Relaxed structures: P-4m2 HgCdTe2(100) [zincblende (110)] on F-43m CdS(110)

3 cells of HgCdTe2(100) on 4 of CdS(110), with [011] along [1-10]; the film is strained by +3.9% and +3.3% in the plane and −3.0% along its normal. The learned potential PET-MAD placed the film on the substrate, for up to three pairs of terminations. DFT then relaxed up to 6 Å on each side of the interface, with the rest of the substrate held and the rest of the film rigid, and the same atoms of each slab alone.

The interface (59 Cd, 15 Hg, 44 S and 30 Te atoms), relaxed in r2SCAN+rVV10:
148
Lattice="8.2902 0 0 0 11.7241 0 0 0 57.6" pbc="T T F"
S 2.08 1.59 7.129
S 6.225 1.59 7.129
S 2.08 7.452 7.129
S 6.225 7.452 7.129
Cd 0.007 0.443 7.778
Cd 4.152 0.443 7.778
Cd 0.007 6.305 7.778
Cd 4.152 6.305 7.778
Cd 2.078 2.964 9.226
Cd 6.223 2.964 9.226
Cd 2.078 8.827 9.226
Cd 6.223 8.827 9.226
S 0.005 4.418 9.395
S 4.151 4.418 9.395
S 0.005 10.28 9.395
S 4.151 10.28 9.395
S 2.076 1.511 11.367
S 6.221 1.511 11.367
S 2.076 7.373 11.367
S 6.221 7.373 11.367
Cd 0.003 0.048 11.461
Cd 4.149 0.048 11.461
Cd 0.003 5.91 11.461
Cd 4.149 5.91 11.461
Cd 2.072 2.931 13.471
Cd 6.218 2.931 13.471
S 0 4.396 13.471
S 4.145 4.396 13.471
Cd 2.072 8.793 13.471
Cd 6.218 8.793 13.471
S 0 10.258 13.471
S 4.145 10.258 13.471
Cd 0 0 15.544
Cd 4.145 0 15.544
S 2.072 1.466 15.544
S 6.218 1.466 15.544
Cd 0 5.862 15.544
Cd 4.145 5.862 15.544
S 2.072 7.327 15.544
S 6.218 7.327 15.544
Cd 2.072 2.931 17.616
Cd 6.218 2.931 17.616
S 0 4.396 17.616
S 4.145 4.396 17.616
Cd 2.072 8.793 17.616
Cd 6.218 8.793 17.616
S 0 10.258 17.616
S 4.145 10.258 17.616
Cd 0 0 19.689
Cd 4.145 0 19.689
S 2.072 1.466 19.689
S 6.218 1.466 19.689
Cd 0 5.862 19.689
Cd 4.145 5.862 19.689
S 2.072 7.327 19.689
S 6.218 7.327 19.689
Cd 2.072 2.931 21.761
Cd 6.218 2.931 21.761
S 0 4.396 21.761
S 4.145 4.396 21.761
Cd 2.072 8.793 21.761
Cd 6.218 8.793 21.761
S 0 10.258 21.761
S 4.145 10.258 21.761
S 2.046 1.345 23.738
Cd 4.157 5.998 23.743
Cd 0.048 5.849 23.805
Cd 4.181 11.717 23.82
S 6.194 1.507 23.852
S 2.046 7.415 23.887
S 6.296 7.355 23.858
Cd 8.202 11.678 23.876
Cd 2.213 2.813 25.763
S 0.083 4.217 25.787
S 4.079 4.467 25.755
S 4.216 10.135 25.807
Cd 6.121 2.983 25.946
Cd 1.96 8.986 25.937
Cd 6.311 8.733 26.03
S 8.189 10.468 26.127
Cd 0.196 6.084 27.378
Cd 3.704 5.992 27.702
S 2.512 1.312 27.777
S 6.155 6.863 27.765
Cd 4.659 11.577 27.775
Cd 0.057 0.621 27.988
S 6.14 1.792 28.121
S 1.887 7.677 28.064
Cd 3.055 2.349 30.03
Te 5.466 9.69 30.091
Cd 5.756 6.846 30.311
Te 3.396 5.116 30.42
Te 0.478 1.25 30.814
Cd 8.021 10.319 30.933
Hg 1.603 6.236 32.346
Te 4.345 1.52 32.434
Te 7.169 5.478 32.355
Hg 6.934 2.582 32.477
Te 1.657 9.126 32.518
Hg 4.254 10.42 32.556
Te 0.263 1.509 34.686
Cd 2.954 2.536 34.685
Te 3.026 5.417 34.686
Cd 5.717 6.444 34.685
Te 5.79 9.325 34.686
Cd 0.191 10.352 34.685
Te 4.4 1.538 36.921
Hg 7.104 2.561 36.925
Te 7.163 5.447 36.921
Hg 1.577 6.469 36.925
Te 1.637 9.354 36.921
Hg 4.34 10.377 36.925
Te 0.263 1.509 39.158
Cd 2.954 2.536 39.158
Te 3.026 5.417 39.158
Cd 5.717 6.444 39.158
Te 5.79 9.325 39.158
Cd 0.191 10.352 39.158
Te 4.4 1.538 41.393
Hg 7.104 2.561 41.397
Te 7.163 5.447 41.393
Hg 1.577 6.469 41.397
Te 1.637 9.354 41.393
Hg 4.34 10.377 41.397
Te 0.263 1.509 43.631
Cd 2.954 2.536 43.63
Te 3.026 5.417 43.631
Cd 5.717 6.444 43.63
Te 5.79 9.325 43.631
Cd 0.191 10.352 43.63
Te 4.4 1.538 45.865
Hg 7.104 2.561 45.87
Te 7.163 5.447 45.865
Hg 1.577 6.469 45.87
Te 1.637 9.354 45.865
Hg 4.34 10.377 45.87
Te 0.304 1.508 48.1
Te 3.067 5.416 48.1
Te 5.83 9.324 48.1
Cd 2.987 2.541 48.15
Cd 5.751 6.449 48.15
Cd 0.224 10.357 48.15
Hg 6.725 2.835 49.733
Hg 1.199 6.743 49.733
Hg 3.962 10.651 49.733
Te 4.323 1.603 50.465
Te 7.086 5.511 50.465
Te 1.559 9.418 50.465

The strained slab of P-4m2 HgCdTe2(100) [zincblende (110)] alone (15 Cd, 15 Hg and 30 Te atoms), relaxed in r2SCAN+rVV10:
60
Lattice="8.2902 0 0 0 11.7241 0 0 0 33.6" pbc="T T F"
Te 0.197 1.556 6.597
Te 2.961 5.465 6.595
Te 5.723 9.374 6.596
Cd 2.604 2.784 7.367
Cd 5.366 6.693 7.37
Cd 8.13 10.601 7.369
Hg 7.164 2.488 8.898
Hg 1.637 6.396 8.897
Hg 4.4 10.305 8.897
Te 4.449 1.477 9.017
Te 7.213 5.385 9.018
Te 1.685 9.292 9.018
Te 0.276 1.497 11.226
Cd 2.967 2.524 11.225
Te 3.039 5.405 11.226
Cd 5.73 6.432 11.225
Te 5.802 9.313 11.226
Cd 0.203 10.34 11.225
Te 4.413 1.526 13.46
Hg 7.117 2.548 13.465
Te 7.176 5.434 13.46
Hg 1.59 6.456 13.465
Te 1.649 9.342 13.46
Hg 4.353 10.364 13.465
Te 0.276 1.497 15.698
Cd 2.967 2.524 15.697
Te 3.039 5.405 15.698
Cd 5.73 6.432 15.697
Te 5.802 9.313 15.698
Cd 0.203 10.34 15.697
Te 4.413 1.526 17.933
Hg 7.117 2.548 17.937
Te 7.176 5.434 17.933
Hg 1.59 6.456 17.937
Te 1.649 9.342 17.933
Hg 4.353 10.364 17.937
Te 0.276 1.497 20.171
Cd 2.967 2.524 20.17
Te 3.039 5.405 20.171
Cd 5.73 6.432 20.17
Te 5.802 9.313 20.171
Cd 0.203 10.34 20.17
Te 4.413 1.526 22.405
Hg 7.117 2.548 22.409
Te 7.176 5.434 22.405
Hg 1.59 6.456 22.409
Te 1.649 9.342 22.405
Hg 4.353 10.364 22.409
Te 0.317 1.496 24.64
Te 3.08 5.404 24.64
Te 5.843 9.312 24.64
Cd 3 2.528 24.69
Cd 5.763 6.436 24.69
Cd 0.237 10.344 24.69
Hg 6.738 2.823 26.272
Hg 1.211 6.731 26.272
Hg 3.975 10.639 26.272
Te 4.335 1.59 27.005
Te 7.099 5.498 27.005
Te 1.572 9.406 27.005

The interface (59 Cd, 15 Hg, 44 S and 30 Te atoms), relaxed in r2SCAN+rVV10:
148
Lattice="8.2902 0 0 0 11.7241 0 0 0 57.6" pbc="T T F"
S 2.08 1.59 7.095
S 6.225 1.59 7.095
S 2.08 7.452 7.095
S 6.225 7.452 7.095
Cd 0.007 0.443 7.744
Cd 4.152 0.443 7.744
Cd 0.007 6.305 7.744
Cd 4.152 6.305 7.744
Cd 2.078 2.964 9.192
Cd 6.223 2.964 9.192
Cd 2.078 8.827 9.192
Cd 6.223 8.827 9.192
S 0.005 4.418 9.361
S 4.151 4.418 9.361
S 0.005 10.28 9.361
S 4.151 10.28 9.361
S 2.076 1.511 11.332
S 6.221 1.511 11.332
S 2.076 7.373 11.332
S 6.221 7.373 11.332
Cd 0.003 0.048 11.427
Cd 4.149 0.048 11.427
Cd 0.003 5.91 11.427
Cd 4.149 5.91 11.427
Cd 2.072 2.931 13.437
Cd 6.218 2.931 13.437
S 0 4.396 13.437
S 4.145 4.396 13.437
Cd 2.072 8.793 13.437
Cd 6.218 8.793 13.437
S 0 10.258 13.437
S 4.145 10.258 13.437
Cd 0 0 15.509
Cd 4.145 0 15.509
S 2.072 1.466 15.509
S 6.218 1.466 15.509
Cd 0 5.862 15.509
Cd 4.145 5.862 15.509
S 2.072 7.327 15.509
S 6.218 7.327 15.509
Cd 2.072 2.931 17.582
Cd 6.218 2.931 17.582
S 0 4.396 17.582
S 4.145 4.396 17.582
Cd 2.072 8.793 17.582
Cd 6.218 8.793 17.582
S 0 10.258 17.582
S 4.145 10.258 17.582
Cd 0 0 19.654
Cd 4.145 0 19.654
S 2.072 1.466 19.654
S 6.218 1.466 19.654
Cd 0 5.862 19.654
Cd 4.145 5.862 19.654
S 2.072 7.327 19.654
S 6.218 7.327 19.654
Cd 2.072 2.931 21.727
Cd 6.218 2.931 21.727
S 0 4.396 21.727
S 4.145 4.396 21.727
Cd 2.072 8.793 21.727
Cd 6.218 8.793 21.727
S 0 10.258 21.727
S 4.145 10.258 21.727
Cd 8.274 0.143 23.671
S 2.074 7.255 23.72
Cd 4.18 0.053 23.774
S 2.097 1.512 23.823
Cd 4.157 5.815 23.795
Cd 8.259 5.824 23.841
S 6.199 7.312 23.816
S 6.21 1.569 23.875
Cd 2.149 8.959 25.594
S 8.279 10.248 25.584
S 4.128 4.313 25.884
Cd 6.249 8.777 25.929
S 4.228 10.364 25.872
Cd 2.03 2.87 25.984
S 8.285 4.385 25.966
Cd 6.239 2.933 26.053
Cd 4.223 6.303 27.359
S 2.105 7.528 27.627
Cd 0.004 11.47 27.75
Cd 0.03 6.084 27.872
S 1.972 1.367 28.026
S 6.095 1.263 28.075
S 6.249 7.464 28.066
Cd 3.891 11.386 28.197
Hg 7.92 9.977 29.909
Hg 1.187 2.425 30.28
Hg 2.848 7.481 30.304
Te 6.741 1.627 30.44
Te 1.058 5.357 30.425
Te 4.305 9.778 30.46
Te 5.094 5.751 32.239
Te 2.631 1.645 32.522
Cd 2.482 10.511 32.485
Cd 5.184 2.988 32.571
Cd 7.779 6.442 32.571
Te 8.214 9.286 32.644
Te 6.699 1.677 34.673
Hg 1.112 2.7 34.678
Te 1.172 5.585 34.673
Hg 3.876 6.608 34.678
Te 3.935 9.493 34.673
Hg 6.639 10.516 34.678
Te 2.561 1.648 36.911
Cd 5.253 2.675 36.911
Te 5.325 5.556 36.911
Cd 8.016 6.583 36.911
Te 8.088 9.464 36.911
Cd 2.489 10.491 36.911
Te 6.699 1.677 39.146
Te 1.172 5.585 39.146
Te 3.935 9.493 39.146
Hg 1.112 2.7 39.15
Hg 3.876 6.608 39.15
Hg 6.639 10.516 39.15
Te 2.561 1.648 41.384
Cd 5.253 2.675 41.383
Te 5.325 5.556 41.384
Cd 8.016 6.583 41.383
Te 8.088 9.464 41.384
Cd 2.489 10.491 41.383
Te 6.699 1.677 43.618
Hg 1.112 2.7 43.622
Te 1.172 5.585 43.618
Hg 3.876 6.608 43.622
Te 3.935 9.493 43.618
Hg 6.639 10.516 43.622
Te 2.561 1.648 45.856
Cd 5.253 2.675 45.855
Te 5.325 5.556 45.856
Cd 8.016 6.583 45.855
Te 8.088 9.464 45.856
Cd 2.489 10.491 45.855
Te 6.737 1.628 48.064
Te 1.21 5.536 48.064
Te 3.973 9.444 48.064
Hg 1.161 2.639 48.186
Hg 3.924 6.547 48.186
Hg 6.688 10.455 48.186
Cd 4.888 2.937 49.711
Cd 7.651 6.845 49.711
Cd 2.124 10.753 49.711
Te 2.482 1.709 50.488
Te 5.246 5.617 50.488
Te 8.009 9.525 50.488

The strained slab of P-4m2 HgCdTe2(100) [zincblende (110)] alone (15 Cd, 15 Hg and 30 Te atoms), relaxed in r2SCAN+rVV10:
60
Lattice="8.2902 0 0 0 11.7241 0 0 0 33.6" pbc="T T F"
Te 6.637 1.746 6.592
Te 1.111 5.65 6.596
Te 3.873 9.561 6.591
Hg 0.747 2.977 7.328
Hg 3.509 6.886 7.331
Hg 6.274 10.794 7.331
Cd 5.297 2.685 8.908
Cd 8.059 6.594 8.909
Cd 2.533 10.503 8.908
Te 2.611 1.655 8.962
Te 5.375 5.56 8.964
Te 8.137 9.471 8.963
Te 6.709 1.683 11.194
Hg 1.123 2.705 11.198
Te 1.182 5.591 11.194
Hg 3.886 6.613 11.198
Te 3.946 9.499 11.194
Hg 6.65 10.521 11.198
Te 2.572 1.654 13.432
Cd 5.263 2.681 13.431
Te 5.335 5.562 13.432
Cd 8.026 6.589 13.431
Te 8.099 9.47 13.432
Cd 2.5 10.497 13.431
Te 6.709 1.683 15.666
Hg 1.123 2.705 15.67
Te 1.182 5.591 15.666
Hg 3.886 6.613 15.67
Te 3.946 9.499 15.666
Hg 6.65 10.521 15.67
Te 2.572 1.654 17.904
Cd 5.263 2.681 17.903
Te 5.335 5.562 17.904
Cd 8.026 6.589 17.903
Te 8.099 9.47 17.904
Cd 2.5 10.497 17.903
Te 6.709 1.683 20.139
Hg 1.123 2.705 20.143
Te 1.182 5.591 20.139
Hg 3.886 6.613 20.143
Te 3.946 9.499 20.139
Hg 6.65 10.521 20.143
Te 2.572 1.654 22.376
Cd 5.263 2.681 22.376
Te 5.335 5.562 22.376
Cd 8.026 6.589 22.376
Te 8.099 9.47 22.376
Cd 2.5 10.497 22.376
Te 6.747 1.633 24.584
Te 1.22 5.541 24.584
Te 3.984 9.449 24.584
Hg 1.171 2.645 24.706
Hg 3.935 6.553 24.706
Hg 6.698 10.461 24.706
Cd 4.898 2.943 26.232
Cd 7.661 6.851 26.232
Cd 2.135 10.759 26.232
Te 2.493 1.715 27.009
Te 5.256 5.623 27.009
Te 8.02 9.531 27.009
